Relaxed structures from a DFT study of these cases:
- a 2-atom Ni cluster on Ti(0001)
- a single Ni adatom on Ti(0001)
- a 3-atom Ni cluster on Ti(0001)
- a 4-atom Ni cluster on Ti(0001)
- a 5-atom Ni cluster on Ti(0001)
- a 6-atom Ni cluster on Ti(0001)

They can include metastable forms and reference structures, such as a clean host or a free molecule. Learned potentials proposed many of the starting structures, and made any amorphous part.

A slab (Ni4Ti64, net moment 11.8 μB), relaxed in PBEsol with the first 32 atoms held:
68
Lattice="11.6044 0 0 5.8022 10.0497 0 0 0 25.1666" pbc="T T F"
Ti 0 0 1.982
Ti 2.901 0 1.982
Ti 5.802 0 1.982
Ti 8.703 0 1.982
Ti 1.45 2.512 1.982
Ti 4.352 2.512 1.982
Ti 7.253 2.512 1.982
Ti 10.154 2.512 1.982
Ti 2.901 5.025 1.982
Ti 5.802 5.025 1.982
Ti 8.703 5.025 1.982
Ti 11.604 5.025 1.982
Ti 4.352 7.537 1.982
Ti 7.253 7.537 1.982
Ti 10.154 7.537 1.982
Ti 13.055 7.537 1.982
Ti 2.901 1.675 4.273
Ti 5.802 1.675 4.273
Ti 8.703 1.675 4.273
Ti 11.604 1.675 4.273
Ti 4.352 4.187 4.273
Ti 7.253 4.187 4.273
Ti 10.154 4.187 4.273
Ti 13.055 4.187 4.273
Ti 5.802 6.7 4.273
Ti 8.703 6.7 4.273
Ti 11.604 6.7 4.273
Ti 14.506 6.7 4.273
Ti 7.253 9.212 4.273
Ti 10.154 9.212 4.273
Ti 13.055 9.212 4.273
Ti 15.956 9.212 4.273
Ti 8.79 0.098 6.54
Ti 5.899 10.005 6.543
Ti 5.659 0.067 6.6
Ti 1.542 2.588 6.554
Ti 4.451 2.566 6.641
Ti 10.009 2.58 6.61
Ti 5.846 5.048 6.636
Ti 4.299 7.409 6.636
Ti 13.111 7.497 6.576
Ti 10.175 7.576 6.646
Ti 7.266 2.398 6.732
Ti 11.617 4.88 6.704
Ti 8.75 5.104 6.673
Ti 8.671 9.982 6.678
Ti 14.439 5.069 6.76
Ti 7.203 7.604 6.777
Ti 11.577 1.736 8.599
Ti 13.029 9.278 8.588
Ti 2.958 1.684 8.734
Ti 11.624 6.656 8.743
Ti 16.014 9.152 8.662
Ti 4.381 4.248 8.803
Ti 7.279 4.168 8.761
Ti 5.792 1.651 8.899
Ti 13.075 4.045 8.943
Ti 10.079 4.154 8.877
Ti 5.753 6.656 8.855
Ti 8.732 6.751 8.85
Ti 10.192 9.16 8.906
Ti 8.785 1.528 8.992
Ti 14.387 6.839 9.001
Ti 7.192 9.393 9.008
Ni 10.71 0.48 10.426
Ni 1.336 1.56 10.425
Ni 12.094 8.204 10.396
Ni 14.424 9.175 10.415

A slab (Ni4Ti64, net moment 11.8 μB), relaxed in PBEsol with the first 32 atoms held:
68
Lattice="11.6044 0 0 5.8022 10.0497 0 0 0 25.1666" pbc="T T F"
Ti 0 0 1.982
Ti 2.901 0 1.982
Ti 5.802 0 1.982
Ti 8.703 0 1.982
Ti 1.45 2.512 1.982
Ti 4.352 2.512 1.982
Ti 7.253 2.512 1.982
Ti 10.154 2.512 1.982
Ti 2.901 5.025 1.982
Ti 5.802 5.025 1.982
Ti 8.703 5.025 1.982
Ti 11.604 5.025 1.982
Ti 4.352 7.537 1.982
Ti 7.253 7.537 1.982
Ti 10.154 7.537 1.982
Ti 13.055 7.537 1.982
Ti 2.901 1.675 4.273
Ti 5.802 1.675 4.273
Ti 8.703 1.675 4.273
Ti 11.604 1.675 4.273
Ti 4.352 4.187 4.273
Ti 7.253 4.187 4.273
Ti 10.154 4.187 4.273
Ti 13.055 4.187 4.273
Ti 5.802 6.7 4.273
Ti 8.703 6.7 4.273
Ti 11.604 6.7 4.273
Ti 14.506 6.7 4.273
Ti 7.253 9.212 4.273
Ti 10.154 9.212 4.273
Ti 13.055 9.212 4.273
Ti 15.956 9.212 4.273
Ti 1.557 2.443 6.502
Ti 17.339 9.958 6.539
Ti 7.176 2.514 6.63
Ti 10.092 2.611 6.564
Ti 5.814 5.003 6.643
Ti 11.517 4.987 6.59
Ti 3.011 5.136 6.586
Ti 7.281 7.429 6.622
Ti 2.96 0.08 6.657
Ti 4.278 2.545 6.733
Ti 13.082 7.503 6.652
Ti 10.069 7.603 6.67
Ti 11.654 10.004 6.72
Ti 14.562 10.014 6.692
Ti 8.769 4.998 6.752
Ti 15.964 7.602 6.763
Ti 11.61 1.685 8.57
Ti 13.129 4.2 8.591
Ti 8.651 1.713 8.746
Ti 11.578 6.69 8.749
Ti 7.264 9.169 8.68
Ti 5.753 1.666 8.818
Ti 7.252 4.174 8.827
Ti 4.352 4.25 8.848
Ti 5.831 6.659 8.823
Ti 8.723 6.675 8.88
Ti 14.451 6.708 8.92
Ti 13.106 9.173 8.873
Ti 10.121 9.256 8.872
Ti 2.773 1.662 8.98
Ti 10.302 4.12 9.041
Ti 16.033 9.364 9.004
Ni 0.904 0.573 10.419
Ni 10.256 1.589 10.443
Ni 12.271 3.061 10.433
Ni 12.727 5.531 10.41

A slab (Ni4Ti64, net moment 13.2 μB), relaxed in PBEsol with the first 32 atoms held:
68
Lattice="11.6044 0 0 5.8022 10.0497 0 0 0 25.1666" pbc="T T F"
Ti 0 0 1.982
Ti 2.901 0 1.982
Ti 5.802 0 1.982
Ti 8.703 0 1.982
Ti 1.45 2.512 1.982
Ti 4.352 2.512 1.982
Ti 7.253 2.512 1.982
Ti 10.154 2.512 1.982
Ti 2.901 5.025 1.982
Ti 5.802 5.025 1.982
Ti 8.703 5.025 1.982
Ti 11.604 5.025 1.982
Ti 4.352 7.537 1.982
Ti 7.253 7.537 1.982
Ti 10.154 7.537 1.982
Ti 13.055 7.537 1.982
Ti 2.901 1.675 4.273
Ti 5.802 1.675 4.273
Ti 8.703 1.675 4.273
Ti 11.604 1.675 4.273
Ti 4.352 4.187 4.273
Ti 7.253 4.187 4.273
Ti 10.154 4.187 4.273
Ti 13.055 4.187 4.273
Ti 5.802 6.7 4.273
Ti 8.703 6.7 4.273
Ti 11.604 6.7 4.273
Ti 14.506 6.7 4.273
Ti 7.253 9.212 4.273
Ti 10.154 9.212 4.273
Ti 13.055 9.212 4.273
Ti 15.956 9.212 4.273
Ti 1.492 2.408 6.541
Ti 11.496 5.043 6.541
Ti 2.974 5.114 6.54
Ti 5.925 5.032 6.643
Ti 7.258 7.539 6.612
Ti 10.093 7.638 6.643
Ti 5.75 9.943 6.642
Ti 8.738 0.042 6.69
Ti 2.883 0.063 6.714
Ti 4.275 2.456 6.667
Ti 7.202 2.521 6.692
Ti 10.143 2.61 6.667
Ti 8.769 5.011 6.713
Ti 13.145 7.5 6.668
Ti 15.915 7.492 6.711
Ti 11.627 10.005 6.691
Ti 13.06 4.189 8.553
Ti 11.593 1.595 8.703
Ti 4.436 4.216 8.703
Ti 11.547 6.755 8.706
Ti 5.767 1.677 8.833
Ti 8.726 1.709 8.832
Ti 5.848 6.721 8.804
Ti 8.672 6.729 8.805
Ti 7.251 9.169 8.806
Ti 13.078 9.183 8.832
Ti 7.356 4.169 8.86
Ti 15.894 9.14 8.858
Ti 10.127 9.308 8.857
Ti 2.826 1.802 9.003
Ti 10.307 4.194 9.004
Ti 14.441 6.57 9.001
Ni 12.099 3.127 10.411
Ni 2.857 3.887 10.41
Ni 12.624 5.55 10.412
Ni 13.062 4.186 12.199

A slab (Ni4Ti64, net moment 9.4 μB), relaxed in r2SCAN+rVV10 with the first 32 atoms held:
68
Lattice="11.712 0 0 5.856 10.1429 0 0 0 25.4" pbc="T T F"
Ti 0 0 2
Ti 2.928 0 2
Ti 5.856 0 2
Ti 8.784 0 2
Ti 1.464 2.535 2
Ti 4.392 2.535 2
Ti 7.32 2.535 2
Ti 10.248 2.535 2
Ti 2.928 5.072 2
Ti 5.856 5.072 2
Ti 8.784 5.072 2
Ti 11.712 5.072 2
Ti 4.392 7.607 2
Ti 7.32 7.607 2
Ti 10.248 7.607 2
Ti 13.176 7.607 2
Ti 2.928 1.691 4.313
Ti 5.856 1.691 4.313
Ti 8.784 1.691 4.313
Ti 11.712 1.691 4.313
Ti 4.392 4.226 4.313
Ti 7.32 4.226 4.313
Ti 10.248 4.226 4.313
Ti 13.176 4.226 4.313
Ti 5.856 6.762 4.313
Ti 8.784 6.762 4.313
Ti 11.712 6.762 4.313
Ti 14.64 6.762 4.313
Ti 7.32 9.297 4.313
Ti 10.248 9.297 4.313
Ti 13.176 9.297 4.313
Ti 16.104 9.297 4.313
Ti 8.845 0.09 6.634
Ti 5.952 10.113 6.645
Ti 5.727 0.045 6.704
Ti 1.534 2.591 6.674
Ti 10.128 2.568 6.73
Ti 16.031 7.497 6.734
Ti 13.203 7.555 6.674
Ti 7.351 2.446 6.84
Ti 4.46 2.579 6.767
Ti 11.711 4.96 6.802
Ti 5.892 5.078 6.781
Ti 8.801 5.121 6.789
Ti 10.268 7.626 6.757
Ti 7.261 7.676 6.849
Ti 8.758 10.075 6.816
Ti 14.587 5.112 6.858
Ti 13.179 9.349 8.704
Ti 11.697 1.739 8.751
Ti 16.16 9.267 8.757
Ti 2.961 1.692 8.898
Ti 11.728 6.733 8.905
Ti 5.867 1.647 9.02
Ti 7.346 4.182 8.953
Ti 10.203 4.181 9.007
Ti 4.378 4.276 8.971
Ti 5.801 6.781 9.001
Ti 8.768 6.821 8.973
Ti 8.874 1.525 9.143
Ti 13.18 4.123 9.074
Ti 14.52 6.912 9.138
Ti 10.294 9.249 9.057
Ti 7.247 9.467 9.167
Ni 12.339 8.276 10.535
Ni 14.61 9.264 10.546
Ni 10.867 0.412 10.567
Ni 1.331 1.552 10.591

A slab (Ni4Ti64, net moment 11.9 μB), relaxed in RPBE with the first 32 atoms held:
68
Lattice="11.8676 0 0 5.9338 10.2777 0 0 0 25.7376" pbc="T T F"
Ti 0 0 2.027
Ti 2.967 0 2.027
Ti 5.934 0 2.027
Ti 8.9 0 2.027
Ti 1.483 2.569 2.027
Ti 4.451 2.569 2.027
Ti 7.418 2.569 2.027
Ti 10.384 2.569 2.027
Ti 2.967 5.139 2.027
Ti 5.934 5.139 2.027
Ti 8.9 5.139 2.027
Ti 11.867 5.139 2.027
Ti 4.451 7.708 2.027
Ti 7.418 7.708 2.027
Ti 10.384 7.708 2.027
Ti 13.351 7.708 2.027
Ti 2.967 1.713 4.37
Ti 5.934 1.713 4.37
Ti 8.9 1.713 4.37
Ti 11.867 1.713 4.37
Ti 4.451 4.282 4.37
Ti 7.418 4.282 4.37
Ti 10.384 4.282 4.37
Ti 13.351 4.282 4.37
Ti 5.934 6.852 4.37
Ti 8.9 6.852 4.37
Ti 11.867 6.852 4.37
Ti 14.835 6.852 4.37
Ti 7.418 9.421 4.37
Ti 10.384 9.421 4.37
Ti 13.351 9.421 4.37
Ti 16.318 9.421 4.37
Ti 8.975 0.087 6.708
Ti 1.559 2.64 6.723
Ti 13.396 7.67 6.739
Ti 6.027 10.237 6.714
Ti 5.804 0.053 6.759
Ti 4.534 2.615 6.804
Ti 10.252 2.619 6.778
Ti 5.965 5.152 6.822
Ti 8.936 5.201 6.839
Ti 4.391 7.595 6.796
Ti 10.4 7.737 6.807
Ti 7.44 2.461 6.896
Ti 11.884 5.014 6.86
Ti 14.772 5.184 6.921
Ti 7.37 7.776 6.93
Ti 8.875 10.209 6.852
Ti 11.848 1.763 8.828
Ti 13.332 9.479 8.814
Ti 3.009 1.722 8.948
Ti 16.375 9.373 8.879
Ti 4.459 4.329 9.025
Ti 7.448 4.254 8.988
Ti 11.886 6.821 8.957
Ti 8.918 6.899 9.047
Ti 5.919 1.682 9.079
Ti 13.367 4.141 9.144
Ti 10.329 4.248 9.067
Ti 5.88 6.827 9.057
Ti 10.434 9.366 9.11
Ti 8.993 1.558 9.199
Ti 14.715 6.996 9.195
Ti 7.355 9.604 9.223
Ni 10.979 0.483 10.702
Ni 1.376 1.639 10.697
Ni 12.372 8.38 10.667
Ni 14.765 9.381 10.688

A slab (Ni4Ti64, net moment 6.3 μB), relaxed in r2SCAN+rVV10 with the first 32 atoms held:
68
Lattice="11.712 0 0 5.856 10.1429 0 0 0 25.4" pbc="T T F"
Ti 0 0 2
Ti 2.928 0 2
Ti 5.856 0 2
Ti 8.784 0 2
Ti 1.464 2.535 2
Ti 4.392 2.535 2
Ti 7.32 2.535 2
Ti 10.248 2.535 2
Ti 2.928 5.072 2
Ti 5.856 5.072 2
Ti 8.784 5.072 2
Ti 11.712 5.072 2
Ti 4.392 7.607 2
Ti 7.32 7.607 2
Ti 10.248 7.607 2
Ti 13.176 7.607 2
Ti 2.928 1.691 4.313
Ti 5.856 1.691 4.313
Ti 8.784 1.691 4.313
Ti 11.712 1.691 4.313
Ti 4.392 4.226 4.313
Ti 7.32 4.226 4.313
Ti 10.248 4.226 4.313
Ti 13.176 4.226 4.313
Ti 5.856 6.762 4.313
Ti 8.784 6.762 4.313
Ti 11.712 6.762 4.313
Ti 14.64 6.762 4.313
Ti 7.32 9.297 4.313
Ti 10.248 9.297 4.313
Ti 13.176 9.297 4.313
Ti 16.104 9.297 4.313
Ti 1.491 2.447 6.656
Ti 2.99 5.139 6.656
Ti 5.94 5.059 6.748
Ti 11.621 5.091 6.656
Ti 10.217 7.687 6.748
Ti 17.515 10.076 6.748
Ti 8.803 0.034 6.784
Ti 2.912 0.059 6.821
Ti 4.314 2.491 6.781
Ti 7.281 2.534 6.784
Ti 10.247 2.625 6.781
Ti 8.842 5.056 6.821
Ti 7.32 7.607 6.766
Ti 13.253 7.562 6.781
Ti 16.061 7.564 6.821
Ti 11.733 10.11 6.784
Ti 13.176 4.225 8.711
Ti 11.711 1.641 8.874
Ti 4.435 4.251 8.874
Ti 11.669 6.787 8.875
Ti 5.816 1.696 8.972
Ti 8.807 1.72 8.972
Ti 7.4 4.214 8.985
Ti 5.864 6.748 8.963
Ti 8.792 6.776 8.963
Ti 16.053 9.234 8.985
Ti 7.304 9.297 8.963
Ti 13.191 9.261 8.972
Ti 10.219 9.373 8.984
Ti 2.829 1.821 9.171
Ti 10.41 4.246 9.172
Ti 14.575 6.611 9.171
Ni 12.247 3.16 10.595
Ni 2.85 3.953 10.595
Ni 12.718 5.561 10.594
Ni 13.176 4.225 12.435

A slab (Ni4Ti64, net moment 9.9 μB), relaxed in RPBE with the first 32 atoms held:
68
Lattice="11.8676 0 0 5.9338 10.2777 0 0 0 25.7376" pbc="T T F"
Ti 0 0 2.027
Ti 2.967 0 2.027
Ti 5.934 0 2.027
Ti 8.9 0 2.027
Ti 1.483 2.569 2.027
Ti 4.451 2.569 2.027
Ti 7.418 2.569 2.027
Ti 10.384 2.569 2.027
Ti 2.967 5.139 2.027
Ti 5.934 5.139 2.027
Ti 8.9 5.139 2.027
Ti 11.867 5.139 2.027
Ti 4.451 7.708 2.027
Ti 7.418 7.708 2.027
Ti 10.384 7.708 2.027
Ti 13.351 7.708 2.027
Ti 2.967 1.713 4.37
Ti 5.934 1.713 4.37
Ti 8.9 1.713 4.37
Ti 11.867 1.713 4.37
Ti 4.451 4.282 4.37
Ti 7.418 4.282 4.37
Ti 10.384 4.282 4.37
Ti 13.351 4.282 4.37
Ti 5.934 6.852 4.37
Ti 8.9 6.852 4.37
Ti 11.867 6.852 4.37
Ti 14.835 6.852 4.37
Ti 7.418 9.421 4.37
Ti 10.384 9.421 4.37
Ti 13.351 9.421 4.37
Ti 16.318 9.421 4.37
Ti 4.5 2.543 6.78
Ti 10.335 2.54 6.78
Ti 13.353 2.614 6.784
Ti 11.905 5.115 6.785
Ti 14.796 5.118 6.785
Ti 5.945 5.175 6.798
Ti 8.888 5.174 6.799
Ti 4.487 7.702 6.799
Ti 7.417 7.708 6.807
Ti 10.348 7.699 6.799
Ti 13.35 7.765 6.78
Ti 5.96 10.25 6.798
Ti 8.876 10.249 6.798
Ti 5.957 0.012 6.915
Ti 8.879 0.014 6.914
Ti 7.416 2.542 6.915
Ti 2.975 1.71 8.971
Ti 11.863 1.71 8.969
Ti 4.455 4.28 8.97
Ti 7.415 4.295 9.038
Ti 10.379 4.277 8.972
Ti 5.96 6.867 9.026
Ti 8.874 6.865 9.026
Ti 11.869 6.857 8.971
Ti 14.833 6.86 8.972
Ti 7.419 9.391 9.026
Ti 10.372 9.413 9.037
Ti 16.331 9.416 9.037
Ti 5.848 1.762 9.163
Ti 8.986 1.763 9.163
Ti 13.352 9.323 9.162
Ti 13.352 4.282 9.261
Ni 3.486 3.126 10.763
Ni 11.352 3.126 10.763
Ni 13.352 6.578 10.763
Ni 13.354 4.271 11.529

A slab (Ni5Ti64, net moment 10.8 μB), relaxed in PBEsol with the first 32 atoms held:
69
Lattice="11.6044 0 0 5.8022 10.0497 0 0 0 25.1666" pbc="T T F"
Ti 0 0 1.982
Ti 2.901 0 1.982
Ti 5.802 0 1.982
Ti 8.703 0 1.982
Ti 1.45 2.512 1.982
Ti 4.352 2.512 1.982
Ti 7.253 2.512 1.982
Ti 10.154 2.512 1.982
Ti 2.901 5.025 1.982
Ti 5.802 5.025 1.982
Ti 8.703 5.025 1.982
Ti 11.604 5.025 1.982
Ti 4.352 7.537 1.982
Ti 7.253 7.537 1.982
Ti 10.154 7.537 1.982
Ti 13.055 7.537 1.982
Ti 2.901 1.675 4.273
Ti 5.802 1.675 4.273
Ti 8.703 1.675 4.273
Ti 11.604 1.675 4.273
Ti 4.352 4.187 4.273
Ti 7.253 4.187 4.273
Ti 10.154 4.187 4.273
Ti 13.055 4.187 4.273
Ti 5.802 6.7 4.273
Ti 8.703 6.7 4.273
Ti 11.604 6.7 4.273
Ti 14.506 6.7 4.273
Ti 7.253 9.212 4.273
Ti 10.154 9.212 4.273
Ti 13.055 9.212 4.273
Ti 15.956 9.212 4.273
Ti 4.407 2.605 6.54
Ti 0.071 0.089 6.554
Ti 8.549 0.095 6.645
Ti 7.342 2.565 6.567
Ti 12.906 2.565 6.619
Ti 8.781 5.065 6.631
Ti 4.403 7.532 6.584
Ti 13.099 7.563 6.644
Ti 11.58 9.899 6.642
Ti 8.823 10.025 6.551
Ti 2.912 4.874 6.725
Ti 5.697 5.084 6.721
Ti 11.662 5.078 6.664
Ti 7.214 7.382 6.65
Ti 10.149 2.401 6.769
Ti 10.077 7.587 6.753
Ti 5.852 1.604 8.641
Ti 2.875 1.733 8.617
Ti 15.921 9.306 8.63
Ti 7.257 4.251 8.743
Ti 7.308 9.149 8.653
Ti 10.201 4.181 8.795
Ti 14.548 6.639 8.751
Ti 11.627 6.738 8.819
Ti 8.573 1.747 8.949
Ti 12.981 4.134 8.885
Ti 8.678 6.664 8.889
Ti 13.104 9.123 8.94
Ti 11.679 1.52 9.002
Ti 4.457 4.023 9.013
Ti 5.674 6.836 8.999
Ti 10.078 9.339 9.007
Ni 2.052 0.454 10.43
Ni 4.274 1.555 10.426
Ni 6.349 2.909 10.447
Ni 15.072 8.13 10.42
Ni 5.754 9.156 10.426

A slab (Ni5Ti64, net moment 11.5 μB), relaxed in PBEsol with the first 32 atoms held:
69
Lattice="11.6044 0 0 5.8022 10.0497 0 0 0 25.1666" pbc="T T F"
Ti 0 0 1.982
Ti 2.901 0 1.982
Ti 5.802 0 1.982
Ti 8.703 0 1.982
Ti 1.45 2.512 1.982
Ti 4.352 2.512 1.982
Ti 7.253 2.512 1.982
Ti 10.154 2.512 1.982
Ti 2.901 5.025 1.982
Ti 5.802 5.025 1.982
Ti 8.703 5.025 1.982
Ti 11.604 5.025 1.982
Ti 4.352 7.537 1.982
Ti 7.253 7.537 1.982
Ti 10.154 7.537 1.982
Ti 13.055 7.537 1.982
Ti 2.901 1.675 4.273
Ti 5.802 1.675 4.273
Ti 8.703 1.675 4.273
Ti 11.604 1.675 4.273
Ti 4.352 4.187 4.273
Ti 7.253 4.187 4.273
Ti 10.154 4.187 4.273
Ti 13.055 4.187 4.273
Ti 5.802 6.7 4.273
Ti 8.703 6.7 4.273
Ti 11.604 6.7 4.273
Ti 14.506 6.7 4.273
Ti 7.253 9.212 4.273
Ti 10.154 9.212 4.273
Ti 13.055 9.212 4.273
Ti 15.956 9.212 4.273
Ti 1.574 2.442 6.506
Ti 2.966 5.138 6.538
Ti 17.342 9.941 6.539
Ti 10.107 2.627 6.569
Ti 11.484 5.01 6.568
Ti 5.875 5.054 6.617
Ti 7.266 7.462 6.617
Ti 2.939 0.083 6.678
Ti 4.3 2.443 6.678
Ti 7.136 2.544 6.662
Ti 8.759 4.995 6.738
Ti 13.122 7.495 6.684
Ti 10.07 7.627 6.662
Ti 11.695 9.998 6.732
Ti 14.577 10.016 6.683
Ti 15.948 7.545 6.818
Ti 11.598 1.663 8.564
Ti 13.066 4.205 8.564
Ti 8.65 1.704 8.732
Ti 4.386 4.195 8.695
Ti 11.557 6.738 8.731
Ti 7.267 9.186 8.694
Ti 5.729 1.656 8.867
Ti 7.283 4.185 8.862
Ti 5.869 6.666 8.865
Ti 8.725 6.682 8.862
Ti 13.147 9.163 8.893
Ti 10.138 9.291 8.869
Ti 14.437 6.583 9.006
Ti 16.026 9.336 9.005
Ti 2.789 1.744 9.081
Ti 10.264 4.128 9.054
Ni 0.841 0.528 10.435
Ni 10.225 1.562 10.439
Ni 2.868 4.04 10.435
Ni 12.465 5.444 10.439
Ni 12.242 2.986 10.456

A slab (Ni5Ti64, net moment 11.7 μB), relaxed in PBEsol with the first 32 atoms held:
69
Lattice="11.6044 0 0 5.8022 10.0497 0 0 0 25.1666" pbc="T T F"
Ti 0 0 1.982
Ti 2.901 0 1.982
Ti 5.802 0 1.982
Ti 8.703 0 1.982
Ti 1.45 2.512 1.982
Ti 4.352 2.512 1.982
Ti 7.253 2.512 1.982
Ti 10.154 2.512 1.982
Ti 2.901 5.025 1.982
Ti 5.802 5.025 1.982
Ti 8.703 5.025 1.982
Ti 11.604 5.025 1.982
Ti 4.352 7.537 1.982
Ti 7.253 7.537 1.982
Ti 10.154 7.537 1.982
Ti 13.055 7.537 1.982
Ti 2.901 1.675 4.273
Ti 5.802 1.675 4.273
Ti 8.703 1.675 4.273
Ti 11.604 1.675 4.273
Ti 4.352 4.187 4.273
Ti 7.253 4.187 4.273
Ti 10.154 4.187 4.273
Ti 13.055 4.187 4.273
Ti 5.802 6.7 4.273
Ti 8.703 6.7 4.273
Ti 11.604 6.7 4.273
Ti 14.506 6.7 4.273
Ti 7.253 9.212 4.273
Ti 10.154 9.212 4.273
Ti 13.055 9.212 4.273
Ti 15.956 9.212 4.273
Ti 1.561 2.459 6.506
Ti 17.327 9.973 6.542
Ti 2.961 0.092 6.646
Ti 7.178 2.502 6.644
Ti 10.092 2.6 6.577
Ti 5.811 5 6.622
Ti 11.519 4.974 6.595
Ti 3.017 5.14 6.601
Ti 7.274 7.407 6.63
Ti 13.086 7.504 6.65
Ti 4.286 2.552 6.718
Ti 8.783 4.994 6.741
Ti 10.047 7.613 6.676
Ti 11.638 9.981 6.729
Ti 14.547 10.009 6.693
Ti 15.972 7.612 6.773
Ti 11.647 1.698 8.584
Ti 13.145 4.218 8.6
Ti 11.567 6.698 8.736
Ti 7.255 9.147 8.653
Ti 5.741 1.653 8.818
Ti 8.659 1.718 8.758
Ti 4.383 4.248 8.844
Ti 7.248 4.191 8.809
Ti 5.821 6.627 8.827
Ti 8.716 6.646 8.892
Ti 14.45 6.718 8.927
Ti 13.091 9.168 8.877
Ti 10.076 9.265 8.897
Ti 2.803 1.673 8.968
Ti 16.03 9.381 9.005
Ti 10.302 4.12 9.064
Ni 1.085 0.659 10.403
Ni 10.315 1.45 10.445
Ni 12.694 5.575 10.412
Ni 12.133 3.152 10.471
Ni 11.765 1.714 12.205

A slab (Ni5Ti64, net moment 11.8 μB), relaxed in r2SCAN+rVV10 with the first 32 atoms held:
69
Lattice="11.712 0 0 5.856 10.1429 0 0 0 25.4" pbc="T T F"
Ti 0 0 2
Ti 2.928 0 2
Ti 5.856 0 2
Ti 8.784 0 2
Ti 1.464 2.535 2
Ti 4.392 2.535 2
Ti 7.32 2.535 2
Ti 10.248 2.535 2
Ti 2.928 5.072 2
Ti 5.856 5.072 2
Ti 8.784 5.072 2
Ti 11.712 5.072 2
Ti 4.392 7.607 2
Ti 7.32 7.607 2
Ti 10.248 7.607 2
Ti 13.176 7.607 2
Ti 2.928 1.691 4.313
Ti 5.856 1.691 4.313
Ti 8.784 1.691 4.313
Ti 11.712 1.691 4.313
Ti 4.392 4.226 4.313
Ti 7.32 4.226 4.313
Ti 10.248 4.226 4.313
Ti 13.176 4.226 4.313
Ti 5.856 6.762 4.313
Ti 8.784 6.762 4.313
Ti 11.712 6.762 4.313
Ti 14.64 6.762 4.313
Ti 7.32 9.297 4.313
Ti 10.248 9.297 4.313
Ti 13.176 9.297 4.313
Ti 16.104 9.297 4.313
Ti 0.064 0.082 6.642
Ti 4.429 2.626 6.641
Ti 8.898 10.119 6.648
Ti 8.634 0.083 6.735
Ti 7.397 2.592 6.674
Ti 13.047 2.562 6.725
Ti 8.835 5.091 6.748
Ti 7.257 7.484 6.739
Ti 4.418 7.584 6.678
Ti 2.942 4.957 6.825
Ti 5.773 5.126 6.849
Ti 11.74 5.103 6.796
Ti 13.219 7.62 6.755
Ti 10.177 7.656 6.838
Ti 11.693 9.996 6.761
Ti 10.255 2.42 6.853
Ti 2.919 1.731 8.741
Ti 16.088 9.379 8.726
Ti 5.892 1.632 8.754
Ti 7.376 9.266 8.763
Ti 10.261 4.171 8.946
Ti 7.304 4.27 8.914
Ti 14.678 6.72 8.904
Ti 13.152 4.168 9.012
Ti 8.734 6.753 8.993
Ti 11.709 6.819 8.954
Ti 11.789 1.538 9.127
Ti 8.668 1.745 9.069
Ti 5.731 6.918 9.137
Ti 13.222 9.227 9.071
Ti 4.481 4.068 9.155
Ti 10.166 9.431 9.15
Ni 15.317 8.223 10.55
Ni 5.835 9.291 10.547
Ni 2.096 0.458 10.559
Ni 4.313 1.582 10.558
Ni 6.41 2.87 10.587

A slab (Ni5Ti64, net moment 13.3 μB), relaxed in RPBE with the first 32 atoms held:
69
Lattice="11.8676 0 0 5.9338 10.2777 0 0 0 25.7376" pbc="T T F"
Ti 0 0 2.027
Ti 2.967 0 2.027
Ti 5.934 0 2.027
Ti 8.9 0 2.027
Ti 1.483 2.569 2.027
Ti 4.451 2.569 2.027
Ti 7.418 2.569 2.027
Ti 10.384 2.569 2.027
Ti 2.967 5.139 2.027
Ti 5.934 5.139 2.027
Ti 8.9 5.139 2.027
Ti 11.867 5.139 2.027
Ti 4.451 7.708 2.027
Ti 7.418 7.708 2.027
Ti 10.384 7.708 2.027
Ti 13.351 7.708 2.027
Ti 2.967 1.713 4.37
Ti 5.934 1.713 4.37
Ti 8.9 1.713 4.37
Ti 11.867 1.713 4.37
Ti 4.451 4.282 4.37
Ti 7.418 4.282 4.37
Ti 10.384 4.282 4.37
Ti 13.351 4.282 4.37
Ti 5.934 6.852 4.37
Ti 8.9 6.852 4.37
Ti 11.867 6.852 4.37
Ti 14.835 6.852 4.37
Ti 7.418 9.421 4.37
Ti 10.384 9.421 4.37
Ti 13.351 9.421 4.37
Ti 16.318 9.421 4.37
Ti 0.053 0.081 6.716
Ti 7.497 2.616 6.732
Ti 4.494 2.658 6.71
Ti 4.486 7.701 6.747
Ti 9.007 10.263 6.715
Ti 8.759 0.087 6.801
Ti 13.217 2.602 6.784
Ti 8.96 5.176 6.796
Ti 11.904 5.181 6.841
Ti 7.365 7.575 6.804
Ti 13.386 7.732 6.811
Ti 11.847 10.139 6.809
Ti 10.389 2.462 6.922
Ti 2.985 5.008 6.886
Ti 5.835 5.198 6.896
Ti 10.308 7.764 6.904
Ti 2.953 1.769 8.849
Ti 5.976 1.658 8.859
Ti 7.464 9.379 8.866
Ti 16.284 9.505 8.851
Ti 7.418 4.333 8.958
Ti 10.408 4.262 9.007
Ti 14.874 6.808 8.969
Ti 11.871 6.901 9.02
Ti 8.77 1.785 9.139
Ti 13.294 4.235 9.072
Ti 8.859 6.833 9.069
Ti 13.402 9.342 9.138
Ti 11.947 1.557 9.201
Ti 4.553 4.12 9.215
Ti 5.811 7.004 9.188
Ti 10.309 9.562 9.203
Ni 2.112 0.462 10.702
Ni 4.398 1.585 10.704
Ni 6.545 2.955 10.713
Ni 15.387 8.331 10.694
Ni 5.886 9.38 10.696
